Relaxed surfaces of LaCo9Si4 (I4/mcm)

Miller indices refer to the conventional cell with roughly a = 7.7 Å, c = 11.4 Å. A slab's termination, or an adsorbate's site, needn't be the most stable one. Unless it was free, the lattice is the bulk crystal's, which may come from another functional.

A (110) slab (36 Co, 4 La and 16 Si atoms, net moment 13.7 μB), relaxed in PBEsol:
56
Lattice="7.8402 0 0 -0.3242 7.8335 0 0 0 26.4961" pbc="T T F"
La 1.717 5.875 8
Co 1.012 1.047 8.655
Co 2.746 2.87 8.655
Si 6.62 4.871 8.724
Si 4.654 6.879 8.724
Co 3.269 0.548 9.249
Co 0.489 3.369 9.249
Co 4.246 4.493 9.21
Co 7.028 7.257 9.21
Co 5.452 0.454 10.505
Si 7.43 1.563 10.52
Si 4.168 2.354 10.52
Co 6.146 3.462 10.505
Co 0.241 5.474 10.537
Co 5.637 5.875 10.517
Co 3.192 6.276 10.537
Co 1.879 1.958 10.583
Si 2.195 4.23 10.612
Si 1.238 7.52 10.612
Co 4.26 4.431 11.724
Co 7.014 7.319 11.724
Co 3.355 0.55 11.938
Co 0.403 3.367 11.938
Si 6.608 4.926 12.356
Si 4.666 6.824 12.356
Co 1.017 1.063 12.576
Co 2.741 2.853 12.576
La 5.799 1.958 13.228
La 1.717 5.875 13.268
Co 4.775 4.98 13.92
Co 6.499 6.77 13.92
Si 2.85 1.009 14.14
Si 0.908 2.908 14.14
Co 7.113 4.466 14.558
Co 4.161 7.284 14.558
Co 0.502 0.515 14.772
Co 3.256 3.402 14.772
Si 6.278 0.313 15.884
Si 5.321 3.604 15.884
Co 5.637 5.875 15.913
Co 4.324 1.558 15.959
Co 1.879 1.958 15.979
Co 7.275 2.359 15.959
Co 1.37 4.371 15.991
Si 3.348 5.48 15.976
Si 0.086 6.27 15.976
Co 2.064 7.379 15.991
Co 7.028 4.465 17.247
Co 4.247 7.286 17.247
Co 0.488 0.577 17.286
Co 3.27 3.34 17.286
Si 2.862 0.954 17.772
Si 0.896 2.962 17.772
Co 4.77 4.964 17.841
Co 6.504 6.787 17.841
La 5.799 1.958 18.496

A (110) slab (36 Co, 4 La and 16 Si atoms, net moment 15.3 μB), relaxed in PBEsol with the first 18 atoms held:
56
Lattice="7.8402 0 0 -0.3242 7.8335 0 0 0 25.7849" pbc="T T F"
Co 4.25 4.43 11.772
Co 7.024 7.32 11.772
Co 3.345 0.551 11.916
Co 0.413 3.365 11.916
Si 6.618 4.934 12.383
Si 4.656 6.817 12.383
Co 1.022 1.065 12.537
Co 2.736 2.852 12.537
La 5.799 1.958 13.248
La 1.717 5.875 13.248
Co 4.78 4.982 13.959
Co 6.494 6.769 13.959
Si 2.86 1.017 14.113
Si 0.898 2.9 14.113
Co 7.103 4.468 14.58
Co 4.171 7.282 14.58
Co 0.492 0.513 14.724
Co 3.266 3.404 14.724
La 5.799 1.958 7.993
La 1.717 5.875 7.993
Co 1 1.042 8.623
Co 2.758 2.875 8.623
Si 6.623 4.929 8.729
Si 4.651 6.822 8.729
Co 3.322 0.574 9.204
Co 0.436 3.343 9.204
Co 4.283 4.464 9.201
Co 6.991 7.286 9.201
Co 5.457 0.469 10.528
Co 1.879 1.958 10.529
Co 6.142 3.447 10.528
Co 0.243 5.471 10.528
Co 3.191 6.279 10.528
Si 7.461 1.55 10.583
Si 4.137 2.367 10.583
Si 2.194 4.231 10.583
Co 5.637 5.875 10.556
Si 1.24 7.519 10.583
Co 1.879 1.958 15.945
Co 5.637 5.875 15.923
Si 6.261 0.352 15.983
Co 4.302 1.555 15.953
Co 7.297 2.362 15.953
Si 5.337 3.565 15.983
Co 1.376 4.362 15.953
Si 3.341 5.48 15.983
Si 0.093 6.271 15.983
Co 2.058 7.388 15.953
Co 0.523 0.545 17.23
Co 3.235 3.372 17.23
Co 7.061 4.509 17.221
Co 4.213 7.242 17.221
Si 2.903 0.976 17.726
Si 0.855 2.941 17.726
Co 4.772 4.973 17.854
Co 6.502 6.777 17.854

A (001) slab (36 Co, 4 La and 16 Si atoms, net moment 24.1 μB), relaxed in PBEsol:
56
Lattice="7.6764 0 0 0 7.6764 0 0 0 26.9546" pbc="T T F"
La 0 0 7.965
Co 4.807 0.827 8.701
Co 0.827 2.869 8.701
Co 6.849 4.807 8.701
Co 2.869 6.849 8.701
Si 2.549 1.405 9.172
Si 6.272 2.549 9.172
Si 1.405 5.128 9.172
Si 5.128 6.272 9.172
Co 4.363 2.301 10.603
Co 2.301 3.313 10.603
Co 5.376 4.363 10.603
Co 3.313 5.376 10.603
Co 3.838 0 10.67
Co 6.142 0.526 10.653
Co 0.526 1.534 10.653
Co 0 3.838 10.67
Co 7.151 6.142 10.653
Co 1.534 7.151 10.653
Si 2.54 1.298 12
Si 6.378 2.54 12
Si 1.298 5.137 12
Si 5.137 6.378 12
Co 4.826 1.005 12.694
Co 1.005 2.85 12.694
Co 6.671 4.826 12.694
Co 2.85 6.671 12.694
La 0 0 13.491
La 3.838 3.838 13.464
Co 2.833 0.988 14.261
Co 6.689 2.833 14.261
Co 0.988 4.843 14.261
Co 4.843 6.689 14.261
Si 5.136 1.298 14.954
Si 1.298 2.54 14.954
Si 6.378 5.136 14.954
Si 2.54 6.378 14.954
Co 3.838 0 16.284
Co 3.313 2.304 16.302
Co 5.372 3.313 16.302
Co 0 3.838 16.284
Co 2.304 4.364 16.302
Co 4.364 5.372 16.302
Co 1.538 0.525 16.352
Co 7.151 1.538 16.352
Co 0.525 6.139 16.352
Co 6.139 7.151 16.352
Si 5.243 1.29 17.783
Si 1.29 2.434 17.783
Si 6.387 5.243 17.783
Si 2.434 6.387 17.783
Co 3.011 0.969 18.253
Co 6.708 3.011 18.253
Co 0.969 4.665 18.253
Co 4.665 6.708 18.253
La 3.838 3.838 18.989

A (101) slab (36 Co, 4 La and 16 Si atoms, net moment 18 μB), relaxed in PBEsol with the first 21 atoms held:
56
Lattice="7.6764 0 0 -3.8382 6.8365 0 0 0 28.0876" pbc="T T F"
Co 1.546 0.675 12.137
Si 5.145 2.231 12.266
Co 0.977 4.978 12.252
Co 3.838 0.372 12.584
Co 2.861 2.602 12.917
Si -1.307 5.349 12.903
Co 6.13 0.068 13.032
Co 4.815 3.92 13.811
Si 2.531 4.662 13.915
Co -3.298 6.34 13.864
La 0 2.713 14.172
Si 2.531 0.763 14.43
Co 4.815 1.505 14.534
Co 0.541 5.922 14.481
Co -1.546 5.357 15.313
Si 6.369 0.076 15.442
Co 2.861 2.823 15.428
Co 3.838 5.053 15.761
Co 0.977 0.447 16.093
Si 5.145 3.194 16.079
Co 1.546 4.75 16.208
La 3.851 0.193 8.007
Si 2.734 5.045 8.18
Co 4.35 3.398 8.369
Co -2.785 5.75 8.507
Co 2.287 2.889 9.015
Si -1.247 4.327 9.129
Co 6.675 0.24 9.153
Co 0.024 2.498 9.296
Co 0.984 4.802 9.645
Si 1.299 0.707 9.762
Co 5.414 2.214 9.856
Co -0.974 6.08 10.63
Co 3.297 1.662 10.675
Si 1.301 6.802 10.773
La 3.859 4.859 11.04
Si 1.282 2.913 11.227
Co -0.534 1.266 11.292
Co -0.949 3.664 11.355
Co -0.943 1.782 16.974
Co -0.523 4.181 17.02
Si 1.282 2.516 17.112
La 3.844 0.559 17.286
Co 3.296 3.766 17.682
Si -2.623 5.463 17.66
Co 2.84 6.21 17.71
Co 5.419 3.228 18.45
Co 0.969 0.68 18.634
Si 1.331 4.754 18.607
Co 0.019 2.964 19.032
Co -0.963 5.193 19.126
Si 6.431 1.112 19.189
Co 2.268 2.553 19.308
Co 0.976 6.594 19.847
Co 4.345 2.048 19.945
Si 2.67 0.411 20.107

A (100) slab (54 Co, 6 La and 24 Si atoms, net moment 21.2 μB), relaxed in PBEsol:
84
Lattice="7.6764 0 0 0 11.3146 0 0 0 27.1546" pbc="T T F"
Co 3.728 0.008 7.904
La 0.057 2.825 7.99
Co 1.498 0.041 8.602
Co 6.229 5.627 8.565
Co 2.805 2.062 8.908
Co 4.881 3.553 8.949
Co 2.858 9.295 8.936
Co 4.826 7.72 8.988
Si 5.09 1.32 9.122
Si 2.636 4.338 9.113
Si 5.1 9.995 9.138
Si 2.601 6.989 9.151
Co 7.029 0.028 9.295
Co 0.702 5.623 9.295
Co 4.36 5.645 9.956
Co 3.283 0.01 10.178
Si 1.219 9.893 10.348
Si 1.284 1.39 10.432
Si 6.401 4.284 10.412
Si 6.456 7.054 10.354
Co 6.689 2.033 10.653
Co 1.022 3.635 10.675
Co 1.021 7.673 10.68
Co 6.67 9.284 10.655
Co 5.346 0.014 11.159
Co 2.382 5.646 11.186
Co 7.637 0 11.61
Co 0.052 5.65 11.606
La 3.837 2.835 11.663
La 3.834 8.483 11.658
Co 5.368 5.662 12.112
Co 2.263 11.311 12.205
Co 6.693 3.616 12.632
Co 6.699 7.687 12.621
Co 0.959 9.281 12.638
Co 0.961 2.045 12.653
Si 6.351 9.947 12.943
Si 6.356 1.356 12.959
Si 1.289 4.311 13.004
Si 1.292 7.014 12.987
Co 4.329 11.31 13.237
Co 3.275 5.659 13.275
Co 7.113 5.659 13.88
Co 0.491 11.31 13.918
Si 2.517 1.356 14.196
Si 5.127 4.311 14.15
Si 5.13 7.014 14.168
Si 2.513 9.947 14.212
Co 4.799 2.045 14.501
Co 2.855 3.616 14.522
Co 2.861 7.687 14.534
Co 4.797 9.281 14.516
Co 6.101 11.311 14.949
Co 1.529 5.662 15.043
Co 3.799 0 15.545
La 7.676 2.835 15.492
Co 3.89 5.65 15.548
La 7.672 8.483 15.497
Co 1.508 0.014 15.995
Co 6.22 5.646 15.969
Co 2.85 2.033 16.501
Co 4.861 3.635 16.48
Co 4.859 7.673 16.475
Co 2.832 9.284 16.499
Si 5.122 1.39 16.723
Si 2.563 4.284 16.742
Si 2.618 7.054 16.801
Si 5.057 9.893 16.807
Co 7.121 0.01 16.977
Co 0.522 5.645 17.198
Co 3.191 0.028 17.859
Co 4.54 5.623 17.86
Si 1.252 1.32 18.033
Si 6.474 4.338 18.042
Si 6.439 6.989 18.004
Si 1.262 9.995 18.017
Co 6.643 2.062 18.246
Co 1.043 3.553 18.205
Co 0.988 7.72 18.167
Co 6.696 9.295 18.219
Co 5.336 0.041 18.553
Co 2.391 5.627 18.59
La 3.896 2.825 19.165
Co 7.566 0.008 19.25

A (112) slab (54 Co, 6 La and 24 Si atoms, net moment 32.6 μB), relaxed in PBEsol with the first 36 atoms held:
84
Lattice="7.8402 0 0 0 10.8561 0 0 0 27.3903" pbc="T T F"
Co 3.538 2.714 11.327
Si 0.382 8.142 11.344
La 2.041 0 11.737
Co 5.961 2.714 11.737
La 2.041 5.428 11.737
Co 5.961 8.142 11.737
Co 0.544 2.714 12.147
Si 3.7 8.142 12.129
Co 5.104 6.139 12.63
Co 5.104 10.145 12.63
Si 6.942 0.865 12.678
Si 6.942 4.563 12.678
Co 7.428 6.76 13.144
Co 7.428 9.524 13.144
Co 4.575 1.476 13.182
Co 4.575 3.952 13.182
Co 1.693 8.142 13.25
Si 2.502 2.714 13.378
Si 5.663 8.142 14.012
Co 6.471 2.714 14.141
Co 0.737 1.332 14.246
Co 0.737 4.096 14.246
Co 3.59 6.904 14.208
Co 3.59 9.38 14.208
Si 1.222 6.293 14.712
Si 1.222 9.991 14.712
Co 3.06 0.711 14.76
Co 3.06 4.717 14.76
Co 7.62 8.142 15.243
Si 4.464 2.714 15.261
La 6.123 0 15.654
Co 2.203 2.714 15.654
La 6.123 5.428 15.654
Co 2.203 8.142 15.654
Si 7.782 2.714 16.046
Co 4.626 8.142 16.064
Co 1.871 2.762 7.896
La 5.668 5.356 7.998
Si 7.453 2.684 8.345
Co 4.066 8.119 8.403
Co 1.098 0.727 8.793
Co 1.032 4.741 8.798
Si 2.739 6.344 8.778
Si 2.808 9.986 8.826
Co 3.348 1.404 9.239
Co 3.342 4.127 9.224
Co 0.486 6.97 9.242
Co 0.538 9.381 9.287
Co 5.381 2.761 9.405
Si 6.191 8.187 9.356
Si 1.579 2.719 10.116
Co 2.402 8.153 10.24
Co 7.351 1.457 10.298
Co 7.354 3.965 10.309
Co 4.48 6.747 10.337
Co 4.497 9.528 10.336
Si 5.021 0.84 10.748
Co 6.831 6.184 10.771
Co 6.847 10.109 10.786
Si 4.97 4.577 10.852
Si 3.202 6.28 16.541
Co 1.334 0.732 16.578
Co 1.343 4.682 16.588
Si 3.161 10.015 16.64
Co 3.658 1.335 17.069
Co 5.777 2.708 17.145
Co 3.672 4.11 17.056
Co 0.802 6.883 17.062
Co 0.808 9.407 17.077
Si 6.558 8.132 17.379
Si 1.905 2.664 18.006
Co 2.782 8.088 17.961
Co 7.613 1.417 18.109
Co 4.804 6.758 18.12
Co 4.796 9.433 18.116
Co 7.662 3.95 18.18
Si 5.326 0.804 18.599
Co 7.152 6.179 18.597
Co 7.108 10.071 18.599
Si 5.392 4.601 18.652
Co 4.051 2.766 18.978
Si 0.711 8.163 19.025
La 2.414 5.471 19.388
Co 6.321 2.665 19.562
